Relaxed surfaces of BaHfScSe3As (Pnma)

Miller indices refer to the conventional cell with roughly a = 12.5 Å, b = 3.9 Å, c = 14.6 Å. A slab's termination, or an adsorbate's site, needn't be the most stable one. Unless it was free, the lattice is the bulk crystal's, which may come from another functional.

A (100) slab (4 As, 4 Ba, 4 Hf, 4 Sc and 12 Se atoms), relaxed in r2SCAN:
28
Lattice="3.972 0 0 0 14.6028 0 0 0 28.0069" pbc="T T F"
Ba 0.993 2.51 8.219
Se 2.979 4.968 8.424
As 2.979 0.268 9.378
Se 0.993 8.433 9.707
Sc 0.993 5.858 10.064
Hf 0.993 13.307 10.288
Se 2.979 11.511 10.567
Se 0.993 3.104 11.301
Sc 2.979 8.824 11.405
Se 2.979 6.213 11.9
Hf 2.979 1.385 11.989
As 0.993 14.306 12.606
Se 0.993 9.456 13.404
Ba 2.979 12.079 13.913
Ba 0.993 4.777 14.094
Se 2.979 2.154 14.603
As 2.979 7.005 15.401
Hf 0.993 8.686 16.017
Se 0.993 13.514 16.106
Sc 0.993 1.523 16.602
Se 2.979 10.406 16.706
Se 0.993 4.209 17.44
Hf 2.979 6.006 17.719
Sc 2.979 13.159 17.943
Se 2.979 1.131 18.3
As 0.993 7.57 18.629
Se 0.993 12.27 19.583
Ba 2.979 9.811 19.788

A (100) slab with CO added as an adsorbate (8 As, 8 Ba, 1 C, 8 Hf, 1 O, 8 Sc and 24 Se atoms), relaxed in r2SCAN with the first 40 atoms held:
58
Lattice="7.9441 0 0 0 14.6028 0 0 0 28.0069" pbc="T T F"
Ba 0.993 2.51 6.969
Ba 4.965 2.51 6.969
Se 2.979 4.968 7.174
Se 6.951 4.968 7.174
As 2.979 0.268 8.128
As 6.951 0.268 8.128
Se 0.993 8.433 8.457
Se 4.965 8.433 8.457
Sc 0.993 5.858 8.814
Sc 4.965 5.858 8.814
Hf 0.993 13.307 9.038
Hf 4.965 13.307 9.038
Se 2.979 11.511 9.317
Se 6.951 11.511 9.317
Se 0.993 3.104 10.051
Se 4.965 3.104 10.051
Sc 2.979 8.824 10.155
Sc 6.951 8.824 10.155
Hf 2.979 1.385 10.739
Hf 6.951 1.385 10.739
Se 2.979 6.213 10.65
Se 6.951 6.213 10.65
As 0.993 14.306 11.356
As 4.965 14.306 11.356
Se 0.993 9.456 12.154
Se 4.965 9.456 12.154
Ba 2.979 12.079 12.663
Ba 6.951 12.079 12.663
Ba 0.993 4.777 12.844
Ba 4.965 4.777 12.844
Se 2.979 2.154 13.353
Se 6.951 2.154 13.353
As 2.979 7.005 14.151
As 6.951 7.005 14.151
Hf 0.993 8.686 14.767
Hf 4.965 8.686 14.767
Se 0.993 13.514 14.856
Se 4.965 13.514 14.856
Sc 0.993 1.523 15.352
Sc 4.965 1.523 15.352
Se 2.979 10.403 15.463
Se 6.951 10.421 15.453
Se 0.972 4.2 16.215
Se 4.986 4.2 16.215
Hf 2.98 5.925 16.495
Hf 6.951 6.026 16.472
Sc 2.979 13.163 16.691
Sc 6.951 13.157 16.688
Se 2.979 1.136 17.05
Se 6.951 1.129 17.048
As 0.962 7.603 17.371
As 4.996 7.603 17.371
Se 0.998 12.284 18.335
Se 4.96 12.284 18.336
Ba 2.979 9.826 18.549
Ba 6.951 9.844 18.544
C 2.976 5.921 18.779
O 2.975 5.964 19.921

A (100) slab with CO added as an adsorbate (8 As, 8 Ba, 1 C, 8 Hf, 1 O, 8 Sc and 24 Se atoms), relaxed in r2SCAN with the first 40 atoms held:
58
Lattice="7.9441 0 0 0 14.6028 0 0 0 28.0069" pbc="T T F"
Ba 0.993 2.51 6.969
Ba 4.965 2.51 6.969
Se 2.979 4.968 7.174
Se 6.951 4.968 7.174
As 2.979 0.268 8.128
As 6.951 0.268 8.128
Se 0.993 8.433 8.457
Se 4.965 8.433 8.457
Sc 0.993 5.858 8.814
Sc 4.965 5.858 8.814
Hf 0.993 13.307 9.038
Hf 4.965 13.307 9.038
Se 2.979 11.511 9.317
Se 6.951 11.511 9.317
Se 0.993 3.104 10.051
Se 4.965 3.104 10.051
Sc 2.979 8.824 10.155
Sc 6.951 8.824 10.155
Hf 2.979 1.385 10.739
Hf 6.951 1.385 10.739
Se 2.979 6.213 10.65
Se 6.951 6.213 10.65
As 0.993 14.306 11.356
As 4.965 14.306 11.356
Se 0.993 9.456 12.154
Se 4.965 9.456 12.154
Ba 2.979 12.079 12.663
Ba 6.951 12.079 12.663
Ba 0.993 4.777 12.844
Ba 4.965 4.777 12.844
Se 2.979 2.154 13.353
Se 6.951 2.154 13.353
As 2.979 7.005 14.151
As 6.951 7.005 14.151
Hf 0.993 8.686 14.767
Hf 4.965 8.686 14.767
Se 0.993 13.514 14.856
Se 4.965 13.514 14.856
Sc 0.993 1.523 15.352
Sc 4.965 1.523 15.352
Se 2.978 10.406 15.457
Se 6.952 10.404 15.455
Se 0.992 4.206 16.19
Se 4.966 4.206 16.189
Hf 2.98 6.003 16.467
Hf 6.95 6.005 16.468
Sc 2.989 13.16 16.69
Sc 6.942 13.155 16.689
Se 6.95 1.125 17.05
Se 2.98 1.128 17.051
As 0.994 7.565 17.371
As 4.965 7.57 17.379
Se 0.995 12.296 18.325
Se 4.965 12.26 18.336
Ba 2.969 9.799 18.54
Ba 6.967 9.804 18.563
C 0.741 10.679 21.142
O 1.154 11.293 21.992

A (100) slab with CO added as an adsorbate (8 As, 8 Ba, 1 C, 8 Hf, 1 O, 8 Sc and 24 Se atoms), relaxed in r2SCAN with the first 40 atoms held:
58
Lattice="7.9441 0 0 0 14.6028 0 0 0 28.0069" pbc="T T F"
Ba 0.993 2.51 6.969
Ba 4.965 2.51 6.969
Se 2.979 4.968 7.174
Se 6.951 4.968 7.174
As 2.979 0.268 8.128
As 6.951 0.268 8.128
Se 0.993 8.433 8.457
Se 4.965 8.433 8.457
Sc 0.993 5.858 8.814
Sc 4.965 5.858 8.814
Hf 0.993 13.307 9.038
Hf 4.965 13.307 9.038
Se 2.979 11.511 9.317
Se 6.951 11.511 9.317
Se 0.993 3.104 10.051
Se 4.965 3.104 10.051
Sc 2.979 8.824 10.155
Sc 6.951 8.824 10.155
Hf 2.979 1.385 10.739
Hf 6.951 1.385 10.739
Se 2.979 6.213 10.65
Se 6.951 6.213 10.65
As 0.993 14.306 11.356
As 4.965 14.306 11.356
Se 0.993 9.456 12.154
Se 4.965 9.456 12.154
Ba 2.979 12.079 12.663
Ba 6.951 12.079 12.663
Ba 0.993 4.777 12.844
Ba 4.965 4.777 12.844
Se 2.979 2.154 13.353
Se 6.951 2.154 13.353
As 2.979 7.005 14.151
As 6.951 7.005 14.151
Hf 0.993 8.686 14.767
Hf 4.965 8.686 14.767
Se 0.993 13.514 14.856
Se 4.965 13.514 14.856
Sc 0.993 1.523 15.352
Sc 4.965 1.523 15.352
Se 2.979 10.404 15.456
Se 6.951 10.407 15.456
Se 0.994 4.206 16.19
Se 4.964 4.206 16.19
Hf 2.979 6.004 16.468
Hf 6.951 6.003 16.467
Sc 2.979 13.152 16.693
Sc 6.951 13.163 16.687
Se 2.979 1.124 17.051
Se 6.951 1.13 17.051
As 0.992 7.566 17.377
As 4.966 7.566 17.377
Se 0.991 12.273 18.332
Se 4.967 12.273 18.332
Ba 6.951 9.803 18.535
Ba 2.979 9.799 18.57
C 2.975 11.694 21.066
O 2.973 12.587 21.751
